Relaxed structures from a DFT study of these cases:
- Sn on Ga's site with added F near the interface of amorphous Al2O3 on amorphous InGaZnO4
- Sn on Ga's site near the interface of amorphous Al2O3 on amorphous InGaZnO4

They can include metastable forms and reference structures, such as a clean host or a free molecule. Learned potentials proposed many of the starting structures, and made any amorphous part.

A periodic cell (Al52FGa19In20O158SnZn20, charge +2), relaxed in r2SCAN:
271
Lattice="11 0 0 0 11 0 0 0 25.6374" pbc="T T T"
O 7.581 9.474 0.235
O 0.289 9.909 0.24
Ga 8.301 3.747 0.296
In 2.583 3.942 0.503
Zn 6.945 0.245 0.672
Zn 3.559 0.53 0.677
O 5.714 7.179 0.686
Ga 5.698 5.29 1.091
O 8.975 5.312 1.112
In 3.578 7.497 1.095
O 1.393 7.711 1.145
In 9.422 9.082 1.058
O 5.858 3.222 1.184
In 10.959 6.131 1.168
O 3.845 5.372 1.344
O 3.096 2.19 1.648
O 9.1 2.685 1.614
Zn 0.012 2.88 1.636
O 3.374 9.796 1.596
O 0.422 0.961 1.742
Zn 1.492 9.642 1.831
O 0.942 4.461 2.193
O 5.865 0.29 2.367
O 9.66 7.529 2.543
O 8.825 10.601 2.468
Ga 5.829 2.12 2.589
O 6.394 5.528 2.895
Zn 8.451 5.813 2.97
Ga 10.401 0.286 3.101
O 4.291 7.676 3.118
Ga 2.859 1.997 3.439
Zn 8.879 2.857 3.516
O 0.438 9.716 3.5
In 4.307 9.857 3.49
O 1.084 6.702 3.736
O 7.173 2.113 3.864
O 4.609 2.675 3.907
Zn 4.981 4.673 3.969
Ga 1.365 4.858 3.981
Ga 10.769 7.973 3.961
In 7.397 10.906 4.116
O 2.944 0.333 4.155
O 9.381 4.54 4.247
Zn 2.888 7.116 4.329
In 6.023 7.296 4.32
O 1.672 2.992 4.386
O 6.069 9.352 4.435
O 10.134 1.466 4.49
O 3.226 5.177 4.609
O 7.922 6.848 5.011
Zn 1.646 10.161 5.034
O 3.001 8.815 5.204
Ga 5.699 2.379 5.516
O 8.802 10.062 5.458
O 6.146 4.213 5.604
Zn 0.148 2.928 5.666
O 10.679 8.115 5.77
O 6.541 0.83 5.918
O 0.868 4.883 5.913
In 8.358 4.957 5.973
O 5.042 6.808 6.188
In 2.801 3.996 6.392
In 9.785 0.542 6.486
In 8.681 8.227 6.544
O 4.125 2.269 6.616
Zn 0.301 6.519 6.707
O 0.854 10.75 6.713
O 9.713 2.645 7.017
In 3.859 8.236 7.048
Zn 2.704 0.861 7.178
O 1.497 2.502 7.204
Zn 5.725 5.324 7.304
O 9.432 6.29 7.364
O 4.177 10.256 7.453
O 1.76 7.673 7.63
O 7.046 8.782 7.726
In 6.362 10.796 7.668
O 7.486 4.447 7.813
Ga 0.828 9.324 7.909
O 8.449 0.395 8.133
O 4.04 4.468 8.065
In 8.091 2.526 8.521
O 6.097 1.868 8.631
Ga 4.413 2.627 8.563
O 10.138 9.032 8.636
In 0.234 3.009 8.809
Zn 8.706 5.492 9.034
O 3.352 1.122 9.142
O 5.864 6.13 9.106
O 1.99 9.8 9.286
Ga 3.912 10.201 9.377
O 10.95 1.064 9.505
O 4.248 8.29 9.477
Zn 1.873 7.357 9.55
In 6.444 8.151 9.611
O 9.432 3.76 9.672
O 5.804 10.391 9.78
O 1.654 3.828 10.048
Ga 4.568 5.196 10.025
In 9.357 10.9 9.998
Zn 1.642 0.487 10.134
O 0.122 6.503 10.106
Ga 9.945 7.879 10.137
O 8.253 7.061 10.187
O 4.521 3.361 10.369
Zn 6.124 1.222 10.563
O 8.064 1.48 10.579
O 3.039 6.183 10.554
Ga 2.889 2.994 11.213
O 9.744 9.324 11.309
F 1.656 8.168 11.411
In 1.104 5.277 11.585
Sn 4.104 7.674 11.567
O 2.144 1.411 11.696
O 5.351 5.92 11.749
In 9.116 2.824 11.76
Zn 7.463 6.325 11.932
O 5.991 8.462 11.942
O 3.519 9.67 11.863
O 5.233 1.333 12.242
O 10.881 3.666 12.317
O 8.136 4.612 12.378
O 2.811 4.243 12.559
Zn 5.032 10.472 12.633
O 10.074 1.066 12.746
Ga 0.895 1.274 13.017
Ga 9.757 8.942 13.133
O 8.298 7.731 13.225
Ga 2.178 9.107 13.18
Zn 4.361 5.025 13.296
O 3.321 7.388 13.362
O 0.527 5.652 13.614
O 0.453 8.331 13.601
Ga 5.929 2.172 13.672
O 7.787 2.271 13.73
Ga 6.697 8.44 13.768
O 1.481 10.749 13.835
O 5.888 3.989 13.953
Al 0.058 4.032 14.119
Al 7.787 4.152 14.054
O 6.302 10.213 14.09
O 0.997 2.53 14.309
O 9.426 9.957 14.613
Al 0.584 6.979 14.707
In 9.277 1.077 14.777
O 9.425 3.848 14.86
O 7.485 5.634 15.047
O 3.088 9.241 14.998
Al 3.656 7.544 15.235
O 5.72 7.634 15.202
O 5.337 1.515 15.336
O 4.13 5.723 15.263
Al 1.923 10.442 15.562
O 2.003 6.79 15.675
O 10.196 7.234 15.74
Al 6.186 10.983 15.681
O 3.079 3.414 15.82
Al 5.824 5.705 15.781
O 0.683 4.296 16.024
Al 2.479 5.072 16.04
Al 1.422 2.531 16.065
Al 8.606 6.532 16.128
Al 9.82 9.004 16.085
O 7.817 0.368 16.227
O 2.244 0.99 16.269
O 10.525 1.902 16.419
Al 4.593 2.78 16.411
O 8.156 8.298 16.357
O 0.465 9.704 16.351
Al 9.79 3.582 16.672
O 5.74 4.127 16.744
O 5.518 9.792 16.782
Al 6.484 8.248 16.922
O 8.925 5.153 17.226
O 8.066 2.834 17.257
O 6.669 6.407 17.346
O 3.973 7.689 17.263
Al 7.261 4.349 17.626
O 2.737 10.179 17.699
Al 7.899 1.179 17.792
O 2.513 5.237 17.82
Al 4.194 9.329 17.849
O 4.302 1.935 17.91
O 1.543 2.587 18.033
Al 2.639 1.05 18.12
Al 0.996 9.609 18.05
Al 2.746 6.901 18.303
O 10.336 3.526 18.485
O 1.368 7.96 18.526
O 10.18 9.115 18.525
Al 1.175 4.313 18.628
O 6.487 0.551 18.651
Al 10.902 1.804 18.665
O 6.724 8.515 18.707
O 0.874 0.219 18.829
O 9.334 0.836 18.756
O 0.126 5.753 18.92
Al 7.195 6.809 19.147
Al 9.446 5.053 19.207
Al 10.697 7.462 19.234
O 7.454 4.768 19.336
O 8.946 6.854 19.319
Al 5.116 1.536 19.468
O 4.551 9.367 19.638
Al 9.484 10.314 19.647
Al 6.382 9.986 19.793
O 3.334 0.918 19.88
O 3.459 6.758 19.921
O 1.896 4.243 20.326
O 5.945 6.411 20.355
O 0.455 1.928 20.453
O 5.981 2.824 20.454
O 7.999 10.182 20.507
Al 0.987 0.205 20.717
Al 4.841 7.787 20.74
Al 6.15 4.644 20.793
O 5.566 0.374 20.879
O 9.755 4.711 20.939
O 2.09 9.77 20.854
Al 3.771 10.514 20.94
Al 2.959 5.487 21.03
O 0.119 7.486 20.978
O 10.461 10.357 21.074
Al 1.319 3.008 21.477
O 6.196 8.8 21.464
O 4.374 4.596 21.644
Al 6.591 1.674 21.82
Al 0.041 5.771 21.81
Al 1.688 8.2 21.779
O 3.613 8.208 22.024
O 1.804 6.294 22.11
Al 7.596 9.625 22.138
O 8.263 2.344 22.247
O 7.184 4.864 22.306
Al 8.857 4.185 22.39
O 1.007 0.474 22.533
O 2.702 2.463 22.506
O 0.451 3.996 22.628
O 3.877 10.932 22.761
Al 4.147 3.387 22.927
Al 10.613 10.244 22.87
O 6.993 0.112 23.014
O 9.065 9.079 22.988
O 5.616 2.415 23.134
O 9.782 5.955 23.079
Al 2.478 0.856 23.31
O 0.771 8.854 23.272
O 5.026 6.424 23.649
Al 6.587 5.757 23.725
Al 4.152 7.899 23.654
Al 5.356 10.821 23.748
Al 9.277 7.469 23.771
Al 8.701 1.709 23.865
O 10.003 0.526 24.185
O 9.321 3.544 24.197
O 7.584 7.163 24.211
Al 0.11 3.929 24.326
O 5.365 9.117 24.265
O 4.066 3.481 24.697
O 2.829 8.033 24.777
O 2.158 0.529 24.97
Al 5.717 2.645 25.027
Al 1.049 8.388 25.017
O 6.704 4.603 25.108
O 5.209 0.809 25.235
O 7.516 1.956 25.188
O 1.002 5.143 25.218
O 10.272 7.657 25.235
Al 6.561 8.216 25.222
O 0.59 2.57 25.341
Al 0.45 0.738 25.501

A periodic cell (Al52FGa19In20O158SnZn20), relaxed in r2SCAN:
271
Lattice="11 0 0 0 11 0 0 0 25.6374" pbc="T T T"
O 7.58 9.474 0.226
O 0.286 9.91 0.236
Ga 8.303 3.754 0.317
In 2.574 3.94 0.497
Zn 6.941 0.248 0.654
Zn 3.557 0.531 0.67
O 5.707 7.189 0.681
Ga 5.694 5.298 1.084
O 8.961 5.33 1.111
In 3.569 7.499 1.097
O 1.383 7.71 1.136
In 9.42 9.078 1.057
O 5.851 3.219 1.178
In 10.946 6.129 1.163
O 3.84 5.376 1.321
O 3.089 2.191 1.638
O 9.093 2.658 1.602
Zn 10.998 2.882 1.639
O 3.369 9.796 1.584
O 0.422 0.961 1.739
Zn 1.489 9.643 1.828
O 0.939 4.464 2.188
O 5.853 0.279 2.338
O 9.676 7.529 2.542
O 8.836 10.582 2.472
Ga 5.835 2.106 2.578
O 6.389 5.536 2.877
Zn 8.45 5.813 2.979
Ga 10.407 0.282 3.103
O 4.277 7.682 3.116
Ga 2.864 1.995 3.434
Zn 8.886 2.859 3.509
O 0.45 9.715 3.5
In 4.304 9.856 3.483
O 1.113 6.704 3.736
O 7.189 2.079 3.834
O 4.616 2.651 3.896
Zn 5.004 4.657 3.976
Ga 1.377 4.857 3.978
Ga 10.791 7.966 3.958
O 2.932 0.323 4.133
In 7.41 10.903 4.12
O 9.376 4.537 4.256
In 6.014 7.298 4.316
O 1.664 2.986 4.368
Zn 2.913 7.108 4.38
O 6.075 9.356 4.409
O 10.135 1.455 4.492
O 3.237 5.158 4.598
O 7.918 6.848 4.99
Zn 1.652 10.155 5.05
O 3.012 8.82 5.231
Ga 5.717 2.381 5.517
O 8.808 10.054 5.465
O 6.171 4.198 5.559
Zn 0.158 2.919 5.669
O 10.687 8.105 5.761
O 6.57 0.837 5.924
O 0.883 4.881 5.912
In 8.32 4.949 5.973
O 5.02 6.824 6.161
In 2.815 3.992 6.398
In 9.796 0.527 6.505
In 8.687 8.214 6.538
O 4.145 2.269 6.609
Zn 0.296 6.512 6.715
O 0.851 10.735 6.72
O 9.745 2.617 7.027
In 3.879 8.249 7.086
Zn 2.739 0.86 7.204
O 1.516 2.485 7.196
Zn 5.704 5.343 7.312
O 9.424 6.295 7.356
O 4.202 10.282 7.46
O 1.762 7.666 7.654
O 7.054 8.787 7.717
In 6.384 10.81 7.685
O 7.494 4.418 7.809
Ga 0.845 9.324 7.938
O 4.037 4.471 8.059
O 8.469 0.387 8.16
In 8.115 2.534 8.527
O 6.112 1.876 8.631
Ga 4.438 2.659 8.569
O 10.166 9.024 8.673
In 0.257 3.007 8.811
Zn 8.678 5.492 9.03
O 5.903 6.149 9.128
O 3.389 1.154 9.16
O 2.027 9.848 9.263
Ga 3.938 10.215 9.399
O 10.963 1.066 9.52
O 4.271 8.306 9.45
Zn 1.878 7.302 9.563
In 6.469 8.142 9.608
O 9.463 3.769 9.673
O 5.83 10.404 9.794
O 1.69 3.836 10.023
In 9.371 10.918 10.05
Zn 1.667 0.508 10.139
Ga 4.648 5.229 10.087
O 0.136 6.48 10.142
O 8.28 7.062 10.204
Ga 9.973 7.873 10.173
O 4.563 3.389 10.382
Zn 6.133 1.253 10.567
O 8.071 1.506 10.583
O 3.08 6.202 10.576
Ga 2.916 3.011 11.212
O 9.732 9.322 11.336
F 1.603 8.248 11.367
In 1.103 5.226 11.611
Sn 4.139 7.683 11.577
O 2.171 1.424 11.7
In 9.146 2.849 11.754
O 5.381 5.966 11.806
O 3.534 9.677 11.826
Zn 7.486 6.31 11.946
O 6 8.522 11.955
O 5.24 1.336 12.248
O 10.955 3.57 12.324
O 8.148 4.595 12.391
O 2.798 4.229 12.568
Zn 5.073 10.461 12.594
O 10.047 1.024 12.724
Ga 0.865 1.319 12.973
Ga 2.16 9.109 13.137
O 8.304 7.733 13.244
Ga 9.756 8.96 13.165
Zn 4.349 5.007 13.3
O 3.282 7.423 13.347
O 0.47 5.63 13.627
O 0.445 8.317 13.6
Ga 5.922 2.169 13.692
O 7.776 2.251 13.748
Ga 6.702 8.441 13.776
O 1.463 10.755 13.777
O 5.881 3.98 13.996
Al 0.059 3.988 14.117
Al 7.784 4.129 14.053
O 6.309 10.214 14.098
O 0.932 2.459 14.367
Al 0.562 6.966 14.707
O 9.437 9.958 14.66
In 9.294 1.084 14.782
O 9.423 3.797 14.872
O 7.494 5.621 15.045
O 3.075 9.253 15
Al 3.629 7.55 15.222
O 5.711 7.621 15.191
O 4.112 5.727 15.258
O 5.324 1.501 15.351
Al 1.895 10.458 15.496
Al 5.816 5.673 15.746
O 1.988 6.78 15.667
Al 6.188 10.978 15.685
O 3.069 3.402 15.82
O 10.193 7.238 15.766
O 0.678 4.279 16.039
Al 2.469 5.063 16.039
Al 1.412 2.511 16.087
Al 8.599 6.531 16.131
Al 9.82 9.004 16.147
O 7.814 0.372 16.234
O 2.239 0.967 16.279
O 0.485 9.704 16.34
Al 4.583 2.773 16.414
O 8.139 8.291 16.36
O 10.514 1.881 16.508
Al 9.784 3.571 16.686
O 5.722 4.122 16.753
O 5.515 9.781 16.778
Al 6.464 8.226 16.911
O 8.915 5.144 17.222
O 8.046 2.835 17.275
O 6.658 6.391 17.336
O 3.962 7.688 17.263
Al 7.246 4.356 17.625
Al 7.885 1.178 17.798
O 2.516 5.233 17.818
O 2.755 10.189 17.762
O 4.295 1.935 17.921
Al 4.198 9.323 17.853
O 1.548 2.583 18.039
Al 1.02 9.614 18.034
Al 2.638 1.044 18.129
Al 2.735 6.897 18.304
O 10.33 3.528 18.496
O 1.365 7.967 18.521
O 10.161 9.115 18.47
Al 10.879 1.795 18.619
Al 1.158 4.318 18.619
O 6.471 0.54 18.651
O 6.697 8.501 18.7
O 0.851 0.211 18.822
O 9.308 0.833 18.772
O 0.12 5.763 18.878
Al 7.187 6.8 19.141
Al 9.453 5.067 19.19
Al 10.695 7.458 19.23
O 7.44 4.772 19.335
O 8.933 6.861 19.297
Al 5.109 1.53 19.475
O 4.548 9.361 19.648
Al 9.48 10.301 19.63
Al 6.372 9.977 19.789
O 3.328 0.922 19.896
O 3.445 6.758 19.926
O 1.88 4.249 20.324
O 0.445 1.926 20.434
O 5.937 6.409 20.355
O 5.983 2.82 20.454
O 7.994 10.153 20.492
Al 0.969 0.209 20.704
Al 4.831 7.782 20.741
Al 6.147 4.644 20.79
O 5.566 0.37 20.883
O 9.754 4.734 20.924
O 2.071 9.771 20.851
Al 3.752 10.501 20.939
Al 2.94 5.489 21.04
O 0.101 7.505 20.967
O 10.444 10.362 21.065
Al 1.294 3.011 21.462
O 6.189 8.791 21.471
O 4.367 4.592 21.635
Al 6.594 1.675 21.82
Al 0.037 5.809 21.782
Al 1.659 8.183 21.76
O 3.602 8.221 22.018
O 1.803 6.284 22.134
Al 7.59 9.621 22.13
O 8.266 2.351 22.249
O 7.187 4.865 22.303
Al 8.877 4.207 22.383
O 0.993 0.476 22.525
O 2.684 2.471 22.502
O 0.412 3.975 22.621
O 3.863 10.938 22.756
Al 4.137 3.386 22.917
Al 10.607 10.243 22.86
O 6.985 0.108 23.004
O 9.057 9.084 22.988
O 5.609 2.418 23.126
O 9.78 5.957 23.073
Al 2.463 0.862 23.301
O 0.763 8.857 23.27
O 5.025 6.431 23.637
Al 4.141 7.899 23.645
Al 6.582 5.758 23.718
Al 5.347 10.822 23.735
Al 9.274 7.471 23.764
Al 8.709 1.731 23.87
O 9.999 0.534 24.185
O 9.314 3.552 24.209
O 7.579 7.165 24.204
Al 0.104 3.932 24.322
O 5.356 9.12 24.258
O 4.058 3.48 24.688
O 2.825 8.037 24.776
O 2.151 0.534 24.962
Al 5.714 2.649 25.02
Al 1.044 8.389 25.01
O 6.697 4.606 25.105
O 5.199 0.811 25.219
O 7.505 1.954 25.177
O 0.995 5.145 25.213
O 10.266 7.661 25.229
Al 6.554 8.219 25.213
O 0.588 2.575 25.341
Al 0.445 0.741 25.501

A periodic cell (Al52FGa19In20O158SnZn20), relaxed in r2SCAN:
271
Lattice="11 0 0 0 11 0 0 0 25.6374" pbc="T T T"
O 7.6 9.467 0.243
Ga 8.3 3.728 0.327
O 0.295 9.908 0.257
In 2.582 3.932 0.5
Zn 6.933 0.236 0.644
Zn 3.579 0.517 0.675
O 5.729 7.169 0.668
Ga 5.711 5.283 1.09
O 8.988 5.301 1.101
In 3.592 7.488 1.078
O 1.403 7.701 1.136
In 9.436 9.07 1.089
O 5.884 3.207 1.189
In 10.967 6.121 1.164
O 3.856 5.366 1.323
O 3.116 2.186 1.622
O 9.083 2.628 1.615
Zn 10.984 2.87 1.65
O 3.392 9.767 1.557
O 0.433 0.956 1.764
Zn 1.518 9.631 1.831
O 0.949 4.438 2.176
O 5.834 0.259 2.301
O 8.87 10.539 2.544
Ga 5.853 2.072 2.577
O 9.702 7.5 2.554
O 6.426 5.515 2.878
Zn 8.491 5.765 2.969
Ga 10.442 0.268 3.143
O 4.352 7.666 3.081
Ga 2.894 1.977 3.413
In 4.374 9.842 3.434
Zn 8.892 2.794 3.53
O 0.477 9.687 3.498
O 1.143 6.667 3.711
O 7.194 2.013 3.848
O 4.641 2.625 3.896
Zn 5.033 4.635 3.981
Ga 1.389 4.814 3.961
Ga 10.835 7.935 3.961
O 2.984 0.297 4.083
O 9.379 4.486 4.246
In 7.501 10.881 4.218
Zn 2.964 7.067 4.299
In 6.104 7.292 4.272
O 1.679 2.934 4.351
O 6.137 9.35 4.393
O 10.127 1.41 4.544
O 3.248 5.116 4.568
O 7.983 6.836 5.016
Zn 1.71 10.15 4.997
O 3.052 8.796 5.138
Ga 5.728 2.325 5.522
Zn 0.139 2.85 5.649
O 6.189 4.142 5.55
O 8.861 10.047 5.613
O 10.77 8.071 5.768
O 0.871 4.807 5.86
O 6.64 0.828 5.99
In 8.335 4.918 5.963
O 5.062 6.758 6.061
In 2.807 3.933 6.351
O 4.134 2.197 6.587
In 8.778 8.173 6.619
In 9.857 0.465 6.721
Zn 0.35 6.435 6.682
O 0.947 10.689 6.705
In 3.939 8.197 6.952
O 9.757 2.568 7.075
Zn 2.696 0.822 7.177
O 1.508 2.455 7.176
Zn 5.683 5.274 7.252
O 9.488 6.201 7.346
O 4.282 10.186 7.413
O 1.879 7.537 7.55
O 7.069 8.732 7.722
In 6.483 10.773 7.741
O 7.486 4.375 7.793
Ga 0.883 9.163 7.773
O 4.013 4.413 8.016
O 8.503 0.366 8.364
O 10.191 8.848 8.442
In 8.097 2.509 8.544
Ga 4.402 2.598 8.542
O 6.084 1.844 8.631
In 0.279 2.956 8.815
Zn 8.634 5.454 8.983
O 5.831 6.142 9.016
O 3.345 1.04 9.115
O 2.049 9.606 9.203
Ga 3.971 10.165 9.292
O 0.006 0.976 9.416
Zn 2.054 7.514 9.539
In 6.461 8.093 9.594
O 4.295 8.29 9.576
O 9.494 3.789 9.66
O 5.817 10.391 9.818
O 1.675 3.868 10.005
Ga 4.618 5.222 10.041
O 8.293 6.994 10.149
Ga 9.919 7.95 10.056
Zn 1.639 0.288 10.187
O 4.519 3.364 10.338
O 0.37 6.918 10.419
In 9.431 0.183 10.455
Zn 6.065 1.258 10.575
O 7.968 1.692 10.647
O 3.044 6.246 10.611
Ga 2.886 3.003 11.201
O 9.312 9.287 11.234
In 1.158 5.276 11.591
F 0.775 10.064 11.57
O 2.148 1.417 11.67
In 9.113 3.037 11.729
O 5.459 5.957 11.677
Sn 4.193 7.619 11.677
Zn 7.469 6.352 11.936
O 3.364 9.496 11.944
O 5.957 8.58 12.048
O 5.176 1.265 12.268
O 10.958 3.625 12.296
O 10.002 1.082 12.547
O 2.809 4.22 12.547
O 8.124 4.673 12.461
Zn 5.004 10.394 12.59
Ga 0.828 1.382 12.933
Ga 9.697 8.917 13.021
Ga 1.917 9.452 13.111
O 8.262 7.702 13.275
Zn 4.286 5.09 13.37
O 3.501 7.058 13.417
O 0.447 8.296 13.403
O 0.489 5.652 13.596
Ga 5.867 2.156 13.684
O 7.733 2.266 13.785
Ga 6.685 8.462 13.841
O 5.814 3.971 13.948
O 1.343 10.938 13.999
Al 0.021 4.043 14.102
Al 7.706 4.142 14.087
O 6.264 10.23 14.139
O 0.857 2.507 14.346
O 9.429 9.985 14.495
Al 0.586 7.011 14.622
In 9.278 1.119 14.751
O 9.389 3.85 14.861
O 2.938 9.197 14.877
O 7.421 5.622 15.09
Al 3.595 7.522 15.217
O 5.697 7.648 15.253
O 5.309 1.525 15.378
O 4.093 5.722 15.451
O 10.161 7.277 15.606
Al 1.906 10.451 15.645
Al 6.176 0.007 15.715
O 1.943 6.787 15.659
O 3.027 3.418 15.826
Al 5.783 5.731 15.873
Al 9.774 9.03 15.967
Al 1.37 2.532 16.069
O 0.633 4.298 16.053
Al 2.435 5.08 16.079
Al 8.608 6.535 16.079
O 7.836 0.348 16.233
O 2.229 1.02 16.312
O 8.142 8.307 16.34
Al 4.555 2.805 16.425
O 0.389 9.706 16.368
O 10.49 1.897 16.476
Al 9.789 3.603 16.677
O 5.728 4.123 16.794
O 5.485 9.81 16.805
Al 6.468 8.265 16.939
O 8.91 5.183 17.216
O 8.059 2.841 17.256
O 3.916 7.714 17.273
O 6.633 6.435 17.394
Al 7.263 4.351 17.639
O 2.679 10.159 17.631
Al 7.904 1.186 17.791
O 2.474 5.251 17.85
O 4.27 1.96 17.933
Al 4.15 9.34 17.855
Al 2.603 1.076 18.136
O 1.512 2.61 18.057
Al 0.925 9.601 18.074
Al 2.717 6.911 18.328
O 10.302 3.543 18.506
O 6.476 0.568 18.645
O 1.347 7.971 18.557
O 10.177 9.125 18.629
Al 10.873 1.819 18.656
Al 1.131 4.335 18.652
O 6.724 8.544 18.718
O 0.865 0.23 18.833
O 9.313 0.849 18.788
O 0.098 5.775 18.923
Al 9.437 5.075 19.23
Al 7.188 6.83 19.16
O 7.455 4.764 19.348
Al 10.678 7.469 19.302
O 8.922 6.865 19.357
Al 5.102 1.542 19.47
O 4.525 9.373 19.635
Al 9.463 10.337 19.69
Al 6.364 10.003 19.796
O 3.316 0.9 19.878
O 3.448 6.762 19.939
O 1.878 4.257 20.346
O 5.939 6.416 20.361
O 0.444 1.938 20.456
O 5.981 2.823 20.456
O 7.971 10.208 20.527
Al 0.966 0.22 20.729
Al 4.828 7.787 20.742
Al 6.152 4.647 20.793
O 5.548 0.379 20.877
O 2.055 9.773 20.863
Al 3.741 10.497 20.948
O 9.764 4.721 20.956
O 0.097 7.497 21.03
Al 2.947 5.494 21.055
O 10.428 10.411 21.115
Al 1.306 3.014 21.484
O 6.181 8.804 21.463
O 4.375 4.594 21.636
Al 6.594 1.674 21.819
Al 0.053 5.793 21.823
Al 1.659 8.186 21.788
O 3.607 8.244 22.02
Al 7.584 9.621 22.146
O 1.823 6.289 22.16
O 8.267 2.344 22.254
O 7.189 4.865 22.308
Al 8.871 4.199 22.401
O 1.005 0.492 22.547
O 2.703 2.47 22.506
O 0.441 3.983 22.646
O 3.864 10.937 22.762
Al 4.15 3.392 22.922
Al 10.61 10.257 22.892
O 6.978 0.108 23.009
O 9.054 9.082 23
O 5.619 2.424 23.127
O 9.79 5.943 23.108
Al 2.476 0.87 23.32
O 0.768 8.873 23.292
O 5.029 6.43 23.622
Al 4.152 7.901 23.642
Al 6.586 5.756 23.724
Al 5.346 10.819 23.736
Al 9.283 7.469 23.775
Al 8.715 1.724 23.873
O 10.003 0.529 24.205
O 9.319 3.537 24.212
O 7.586 7.162 24.204
Al 0.105 3.929 24.34
O 5.371 9.117 24.264
O 4.07 3.483 24.692
O 2.834 8.034 24.769
O 2.159 0.533 24.979
Al 5.723 2.649 25.021
Al 1.053 8.39 25.023
O 6.702 4.595 25.104
O 5.202 0.814 25.21
O 7.51 1.944 25.178
O 1.01 5.141 25.216
O 10.273 7.662 25.243
Al 6.573 8.217 25.219
O 0.587 2.57 25.356
Al 0.456 0.738 25.524
